Relaxed structures from a DFT study of CCHC adsorbed on Ru(0001) precovered with 3.9 O per nm²

They can include metastable forms and reference structures, such as a clean host or a free molecule. Learned potentials proposed many of the starting structures, and made any amorphous part.

A slab (C3HO4Ru64), relaxed in rev-vdW-DF2 with the first 32 atoms held:
72
Lattice="10.8425 0 0 -5.4212 9.3898 0 0 0 22.5" pbc="T T F"
Ru 0 1.565 6
Ru 2.711 1.565 6
Ru 5.421 1.565 6
Ru 8.132 1.565 6
Ru -1.355 3.912 6
Ru 1.355 3.912 6
Ru 4.066 3.912 6
Ru 6.777 3.912 6
Ru -2.711 6.26 6
Ru 0 6.26 6
Ru 2.711 6.26 6
Ru 5.421 6.26 6
Ru -4.066 8.607 6
Ru -1.355 8.607 6
Ru 1.355 8.607 6
Ru 4.066 8.607 6
Ru 1.355 0.783 8.138
Ru 4.066 0.783 8.138
Ru 6.777 0.783 8.138
Ru 9.487 0.783 8.138
Ru 0 3.13 8.138
Ru 2.711 3.13 8.138
Ru 5.421 3.13 8.138
Ru 8.132 3.13 8.138
Ru -1.355 5.477 8.138
Ru 1.355 5.477 8.138
Ru 4.066 5.477 8.138
Ru 6.777 5.477 8.138
Ru -2.711 7.825 8.138
Ru 0 7.825 8.138
Ru 2.711 7.825 8.138
Ru 5.421 7.825 8.138
Ru 8.123 1.582 10.24
Ru 0.038 1.572 10.257
Ru 2.72 1.564 10.256
Ru 5.418 1.558 10.273
Ru -1.381 3.915 10.291
Ru 1.376 3.929 10.264
Ru 4.042 3.91 10.301
Ru 6.799 3.908 10.3
Ru -2.718 6.239 10.292
Ru 2.71 6.24 10.276
Ru 0.017 6.255 10.253
Ru 5.425 6.263 10.253
Ru -4.106 8.594 10.297
Ru -1.331 8.617 10.291
Ru 1.34 8.61 10.288
Ru 4.091 8.577 10.261
Ru 9.553 0.831 12.277
Ru 5.402 3.123 12.315
Ru -2.734 7.822 12.308
Ru 1.347 0.738 12.369
Ru 4.141 0.727 12.391
Ru 6.711 0.745 12.393
Ru -0.009 3.135 12.356
Ru 4.039 5.449 12.379
Ru 6.848 5.422 12.403
Ru -1.457 5.452 12.394
Ru 2.678 7.841 12.374
Ru -0.006 7.912 12.39
Ru 2.732 3.185 12.457
Ru 8.145 3.172 12.452
Ru 1.42 5.488 12.454
Ru 5.399 7.902 12.548
O 2.754 1.484 13.58
O 5.46 6.161 13.597
O -0.081 6.319 13.556
C 8.1 1.481 13.653
O 1.271 3.869 13.672
C 3.851 8.755 13.706
C 9.059 0.645 14.362
H 9.7 1.021 15.168

A slab (C3HO4Ru64), relaxed in rev-vdW-DF2 with the first 32 atoms held:
72
Lattice="10.8425 0 0 -5.4212 9.3898 0 0 0 22.5" pbc="T T F"
Ru 0 1.565 6
Ru 2.711 1.565 6
Ru 5.421 1.565 6
Ru 8.132 1.565 6
Ru -1.355 3.912 6
Ru 1.355 3.912 6
Ru 4.066 3.912 6
Ru 6.777 3.912 6
Ru -2.711 6.26 6
Ru 0 6.26 6
Ru 2.711 6.26 6
Ru 5.421 6.26 6
Ru -4.066 8.607 6
Ru -1.355 8.607 6
Ru 1.355 8.607 6
Ru 4.066 8.607 6
Ru 1.355 0.783 8.138
Ru 4.066 0.783 8.138
Ru 6.777 0.783 8.138
Ru 9.487 0.783 8.138
Ru 0 3.13 8.138
Ru 2.711 3.13 8.138
Ru 5.421 3.13 8.138
Ru 8.132 3.13 8.138
Ru -1.355 5.477 8.138
Ru 1.355 5.477 8.138
Ru 4.066 5.477 8.138
Ru 6.777 5.477 8.138
Ru -2.711 7.825 8.138
Ru 0 7.825 8.138
Ru 2.711 7.825 8.138
Ru 5.421 7.825 8.138
Ru 2.704 1.545 10.281
Ru 8.127 1.537 10.29
Ru 0.002 1.564 10.252
Ru 5.442 1.555 10.255
Ru -1.334 3.931 10.29
Ru 1.325 3.914 10.275
Ru 4.093 3.918 10.284
Ru 6.757 3.924 10.284
Ru -2.691 6.247 10.256
Ru -0.001 6.203 10.26
Ru 5.43 6.234 10.284
Ru 2.713 6.259 10.267
Ru -4.052 8.624 10.281
Ru -1.403 8.635 10.251
Ru 1.404 8.637 10.26
Ru 4.049 8.633 10.275
Ru 2.702 3.143 12.297
Ru 8.128 3.132 12.309
Ru 5.406 7.826 12.297
Ru -0.049 7.853 12.28
Ru 1.43 0.74 12.395
Ru 3.97 0.765 12.381
Ru 9.434 0.767 12.388
Ru -0.013 3.184 12.387
Ru 5.422 3.204 12.395
Ru 4.166 5.419 12.391
Ru 6.713 5.44 12.395
Ru -2.743 7.917 12.381
Ru 6.833 0.746 12.536
Ru -1.295 5.446 12.536
Ru 1.369 5.426 12.469
Ru 2.762 7.839 12.469
O 0.011 1.558 13.55
O 5.317 1.626 13.592
O 2.868 6.169 13.638
O -2.816 6.32 13.591
C 0.117 6.367 13.707
C 1.321 8.453 13.707
C 0.344 7.626 14.39
H -0.314 8.006 15.178

A slab (C3HO4Ru64), relaxed in rev-vdW-DF2 with the first 32 atoms held:
72
Lattice="10.8425 0 0 -5.4212 9.3898 0 0 0 22.5" pbc="T T F"
Ru 0 1.565 6
Ru 2.711 1.565 6
Ru 5.421 1.565 6
Ru 8.132 1.565 6
Ru -1.355 3.912 6
Ru 1.355 3.912 6
Ru 4.066 3.912 6
Ru 6.777 3.912 6
Ru -2.711 6.26 6
Ru 0 6.26 6
Ru 2.711 6.26 6
Ru 5.421 6.26 6
Ru -4.066 8.607 6
Ru -1.355 8.607 6
Ru 1.355 8.607 6
Ru 4.066 8.607 6
Ru 1.355 0.783 8.138
Ru 4.066 0.783 8.138
Ru 6.777 0.783 8.138
Ru 9.487 0.783 8.138
Ru 0 3.13 8.138
Ru 2.711 3.13 8.138
Ru 5.421 3.13 8.138
Ru 8.132 3.13 8.138
Ru -1.355 5.477 8.138
Ru 1.355 5.477 8.138
Ru 4.066 5.477 8.138
Ru 6.777 5.477 8.138
Ru -2.711 7.825 8.138
Ru 0 7.825 8.138
Ru 2.711 7.825 8.138
Ru 5.421 7.825 8.138
Ru 4.069 3.91 10.242
Ru -0.025 1.601 10.253
Ru 2.74 1.6 10.251
Ru 5.443 1.574 10.299
Ru 8.13 1.586 10.265
Ru -1.342 3.911 10.252
Ru 1.341 3.882 10.306
Ru 6.771 3.898 10.298
Ru -2.695 6.284 10.311
Ru -0.02 6.282 10.297
Ru 2.736 6.262 10.292
Ru 5.41 6.252 10.266
Ru -4.046 8.568 10.253
Ru -1.351 8.581 10.255
Ru 1.36 8.595 10.255
Ru 4.063 8.591 10.29
Ru 1.403 0.822 12.268
Ru 1.335 5.481 12.312
Ru 6.779 5.496 12.317
Ru 4.074 0.791 12.354
Ru 9.493 0.752 12.379
Ru 6.828 0.872 12.393
Ru 2.705 3.116 12.377
Ru 5.506 3.067 12.402
Ru 8.054 3.119 12.399
Ru -1.351 5.506 12.387
Ru 4.061 5.551 12.394
Ru 2.795 7.774 12.39
Ru 5.357 7.789 12.383
Ru 0.065 3.096 12.54
Ru -2.71 7.799 12.534
Ru -0.043 7.777 12.458
O 4.107 3.915 13.559
O -1.429 3.969 13.613
O 1.459 8.633 13.554
C 0.024 1.341 13.701
C -4.23 8.634 13.665
O -1.332 8.714 13.694
C 1.01 0.502 14.363
H 1.676 0.857 15.157
